Relaxed structures: In0.625Ga0.375As/In0.3125Al0.6875As0.5625Sb0.4375 on InP(001)

Each layer is strained to the substrate's lattice, and an alloy is one quasirandom cell.

A superlattice of the two layers (Al18As36Ga7In23Sb12), relaxed in r2SCAN:
96
Lattice="8.3226 0 0 0 8.3226 0 0 0 36.2402" pbc="T T T"
Ga 4.089 4.103 0.649
In 4.087 0.05 0.693
In 0.043 4.173 0.774
In 0.051 8.299 0.783
As 6.094 4.14 2.086
As 6.208 0.006 2.221
As 2.212 4.161 2.23
As 2.097 8.315 2.372
In 6.194 2.119 3.747
In 6.17 6.193 3.72
In 2.121 2.121 3.86
In 2.142 6.195 3.867
As 8.279 2.187 5.312
As 8.27 6.127 5.285
As 4.204 2.078 5.438
As 4.212 6.239 5.448
Ga 8.267 4.164 6.745
Ga 4.21 0.001 6.789
Ga 4.201 4.157 6.777
In 8.268 8.312 6.752
As 2.069 4.162 8.021
As 2.179 8.32 8.131
As 6.237 4.161 8.198
As 6.136 8.322 8.31
In 2.115 2.119 9.634
Ga 6.202 2.119 9.621
In 2.116 6.202 9.635
Ga 6.201 6.203 9.622
As 8.211 2.083 11.008
As 8.212 6.242 11.009
As 4.271 2.193 11.142
As 4.271 6.131 11.139
In 8.252 0.003 12.571
Ga 4.233 4.165 12.613
In 8.265 4.162 12.575
In 4.232 8.321 12.589
As 2.074 0.004 14.038
As 2.173 4.163 13.96
As 6.164 4.17 14.142
As 6.251 8.32 14.234
In 2.104 2.105 15.568
In 2.086 6.225 15.563
In 6.237 2.109 15.752
In 6.246 6.22 15.775
As 0.084 2.099 17.234
As 4.078 6.242 17.242
As 4.095 2.094 17.253
As 0.094 6.238 17.266
Al 0.146 0.024 18.589
Al 4.043 0.003 18.56
Al 0.159 4.152 18.602
Al 4.028 4.172 18.58
Sb 6.243 4.208 19.975
Sb 6.232 8.298 19.997
As 2.12 0.034 20.087
As 2.107 4.146 20.119
Al 2.111 6.266 21.437
Al 2.168 2.077 21.537
Al 6.229 6.239 21.581
In 6.133 2.109 21.744
Sb 0.039 6.283 23.044
Sb 4.134 6.176 23.123
Sb 0.132 2.051 23.188
As 3.985 2.153 23.206
Al 4.059 4.076 24.709
In 4.156 0.071 24.791
In 0.097 4.218 24.846
In 8.303 8.276 24.953
As 2.232 4.241 26.312
Sb 6.119 4.125 26.377
As 2.126 8.24 26.401
As 6.181 0.034 26.496
Al 2.214 6.225 27.739
In 2.108 2.097 27.824
Al 6.106 6.318 27.867
Al 6.231 2.006 27.972
Sb 0.056 6.237 29.257
As 4.098 6.254 29.294
As 4.214 2.066 29.383
As 8.291 2.064 29.353
Al 4.083 4.176 30.666
Al 4.058 8.304 30.693
Al 0.137 0.082 30.796
Al 0.115 4.06 30.766
As 2.146 0.041 32.241
As 2.136 4.119 32.185
Sb 6.227 4.21 32.166
Sb 6.217 8.272 32.182
Al 2.109 6.223 33.536
Al 2.207 2.103 33.673
Al 6.235 6.231 33.785
In 6.086 2.091 33.905
Sb 0.078 6.239 35.197
Sb 0.134 2.072 35.27
Sb 4.096 6.161 35.268
As 3.972 2.161 35.396
